Relaxed point defects in SiO2 (Pm-3m)

Each is one defect in a periodic cell, named by the atoms that it adds and removes. Nearby atoms may have rearranged, and its site needn't be the most stable one. Unless it was free, the lattice is the bulk crystal's, which may come from another functional.

Ga in place of one Si atom (GaO48Si23, charge -1), loosely relaxed in r2SCAN:
72
Lattice="11.9094 0 0 0 11.9094 0 0 0 11.9094" pbc="T T T"
Si 4.378 2.16 0.035
Si 7.536 2.16 0.033
O 5.956 9.352 0.026
O 5.957 2.515 0.055
O 3.544 3.533 0.058
O 8.369 3.532 0.055
Si 2.187 4.398 0.087
Si 9.726 4.397 0.092
O 2.568 5.971 0.129
O 9.343 5.971 0.129
O 1.336 8.083 1.226
O 10.575 8.082 1.227
O 4.003 1.261 1.326
O 7.911 1.261 1.324
O 3.971 10.532 1.308
O 7.944 10.532 1.305
O 1.318 4.011 1.379
O 10.584 4.013 1.393
Si 0.001 7.684 2.057
Si 0.001 4.488 2.217
O 0.002 6.102 2.246
Si 4.372 11.84 2.18
Si 7.544 11.84 2.178
O 5.958 11.824 2.444
O 0.001 8.446 3.458
O 3.632 11.779 3.591
O 8.288 11.778 3.588
O 0.007 3.932 3.686
O 1.497 1.35 3.82
O 10.418 1.353 3.814
O 1.341 10.607 4.094
O 10.577 10.61 4.1
Ga 0.003 2.252 4.326
Si 2.215 0.049 4.364
Si 9.702 0.053 4.364
Si 0.004 9.761 4.385
O 0.004 9.244 5.917
O 2.541 0.102 5.96
O 9.375 0.111 5.959
O 11.905 2.407 6.113
Si 0.001 9.684 7.464
Si 2.179 11.898 7.522
Si 9.732 11.897 7.522
Si 0 2.088 7.641
O 1.335 10.537 7.795
O 10.572 10.533 7.791
O 1.322 1.236 8.068
O 10.593 1.23 8.074
O 0.001 8.349 8.351
O 3.554 11.866 8.36
O 8.356 11.865 8.357
O -0.001 3.436 8.512
O 5.955 0.051 9.333
O 0 5.903 9.259
Si 4.391 0.023 9.718
Si 7.52 0.022 9.716
Si 0.001 7.455 9.673
Si 0.003 4.376 9.783
O 1.336 7.768 10.531
O 10.576 7.768 10.532
O 4.027 1.341 10.589
O 7.884 1.341 10.585
O 4.067 10.607 10.584
O 7.844 10.606 10.582
O 1.339 4.108 10.653
O 10.586 4.107 10.666
O 3.571 8.345 11.799
O 8.341 8.344 11.798
Si 2.193 7.532 11.881
Si 9.719 7.532 11.882
Si 4.389 9.718 11.89
Si 7.524 9.717 11.889

Ga in place of one Si atom (GaO48Si23, charge +1), relaxed in r2SCAN:
72
Lattice="11.9094 0 0 0 11.9094 0 0 0 11.9094" pbc="T T T"
Si 4.378 2.166 0.037
Si 7.54 2.162 0.034
O 5.955 9.382 0.021
O 5.959 2.487 0.061
O 3.56 3.546 0.067
O 8.359 3.539 0.063
Si 2.207 4.401 0.087
Si 9.709 4.398 0.096
O 2.539 5.976 0.141
O 9.37 5.972 0.145
O 1.334 8.103 1.223
O 10.574 8.101 1.222
O 3.988 1.269 1.328
O 7.931 1.262 1.323
O 3.963 10.54 1.301
O 7.95 10.534 1.299
O 1.312 3.987 1.369
O 10.59 3.987 1.389
Si -0.001 7.694 2.042
Si 0.002 4.503 2.187
O 0.001 6.106 2.201
Si 4.376 11.845 2.164
Si 7.542 11.84 2.162
O 5.959 11.834 2.423
O 11.907 8.424 3.464
O 3.635 11.79 3.581
O 8.288 11.782 3.576
O 0.014 3.951 3.669
O 1.462 1.318 3.86
O 10.439 1.332 3.859
O 1.329 10.612 4.056
O 10.604 10.628 4.057
Ga 0.001 2.298 4.33
Si 2.242 0.012 4.367
Si 9.677 0.017 4.366
Si 0.006 9.738 4.37
O 0.003 9.297 5.917
O 2.537 0.06 5.956
O 9.378 0.062 5.955
O 11.901 2.445 6.117
Si 0.001 9.678 7.484
Si 2.197 11.878 7.529
Si 9.712 11.875 7.53
Si 11.907 2.102 7.658
O 1.329 10.542 7.815
O 10.578 10.537 7.813
O 1.326 1.242 8.004
O 10.584 1.235 8.012
O 0.001 8.336 8.346
O 3.558 11.88 8.364
O 8.348 11.874 8.359
O 11.906 3.428 8.534
O 0.003 5.898 9.289
O 5.954 0.055 9.361
Si 4.389 0.027 9.729
Si 7.52 0.023 9.726
Si 0 7.458 9.68
Si 0.005 4.374 9.803
O 1.332 7.777 10.536
O 10.575 7.771 10.535
O 4.013 1.343 10.597
O 7.9 1.34 10.592
O 4.048 10.614 10.588
O 7.861 10.609 10.585
O 1.336 4.086 10.672
O 10.597 4.087 10.692
O 3.578 8.341 11.801
O 8.329 8.335 11.798
Si 2.197 7.543 11.882
Si 9.711 7.54 11.882
Si 4.384 9.716 11.885
Si 7.526 9.712 11.883

Ga in place of one Si atom (GaO48Si23, atomic moments summing to 0.9 μB), relaxed in r2SCAN:
72
Lattice="11.9094 0 0 0 11.9094 0 0 0 11.9094" pbc="T T T"
Si 4.378 2.159 0.034
Si 7.536 2.159 0.032
O 5.956 9.363 0.026
O 5.957 2.501 0.057
O 3.545 3.53 0.066
O 8.368 3.53 0.063
Si 2.195 4.398 0.09
Si 9.718 4.398 0.095
O 2.559 5.971 0.14
O 9.352 5.97 0.14
O 1.336 8.092 1.217
O 10.573 8.09 1.22
O 3.995 1.26 1.326
O 7.92 1.259 1.324
O 3.964 10.526 1.307
O 7.952 10.526 1.305
O 1.317 4.003 1.384
O 10.585 4.005 1.396
Si 0.001 7.69 2.037
Si 0.001 4.504 2.195
O 0.001 6.11 2.246
Si 4.379 11.836 2.161
Si 7.538 11.836 2.16
O 5.958 11.82 2.444
O 0.001 8.449 3.446
O 3.631 11.787 3.58
O 8.289 11.786 3.577
O 0.006 3.955 3.681
O 1.465 1.325 3.845
O 10.449 1.328 3.839
O 1.325 10.624 4.083
O 10.595 10.628 4.088
Ga 0.002 2.306 4.333
Si 2.242 0.023 4.372
Si 9.675 0.026 4.372
Si 0.004 9.743 4.377
O 0.004 9.259 5.912
O 2.542 0.108 5.96
O 9.373 0.115 5.959
O 11.905 2.402 6.124
Si 0.001 9.677 7.47
Si 2.194 11.89 7.531
Si 9.717 11.889 7.531
Si 0 2.094 7.673
O 1.332 10.542 7.781
O 10.574 10.538 7.776
O 1.328 1.24 8.042
O 10.587 1.235 8.049
O 0.001 8.349 8.352
O 3.558 11.869 8.364
O 8.352 11.868 8.361
O 11.908 3.436 8.525
O 5.956 0.053 9.34
O 0 5.9 9.254
Si 4.395 0.023 9.729
Si 7.517 0.022 9.728
Si 0.001 7.451 9.676
Si 0.003 4.385 9.799
O 1.337 7.765 10.527
O 10.576 7.765 10.529
O 4.017 1.342 10.589
O 7.895 1.341 10.587
O 4.058 10.608 10.587
O 7.854 10.607 10.585
O 1.336 4.101 10.664
O 10.588 4.1 10.676
O 3.574 8.341 11.793
O 8.338 8.34 11.793
Si 2.197 7.532 11.876
Si 9.715 7.531 11.877
Si 4.388 9.713 11.887
Si 7.525 9.712 11.886
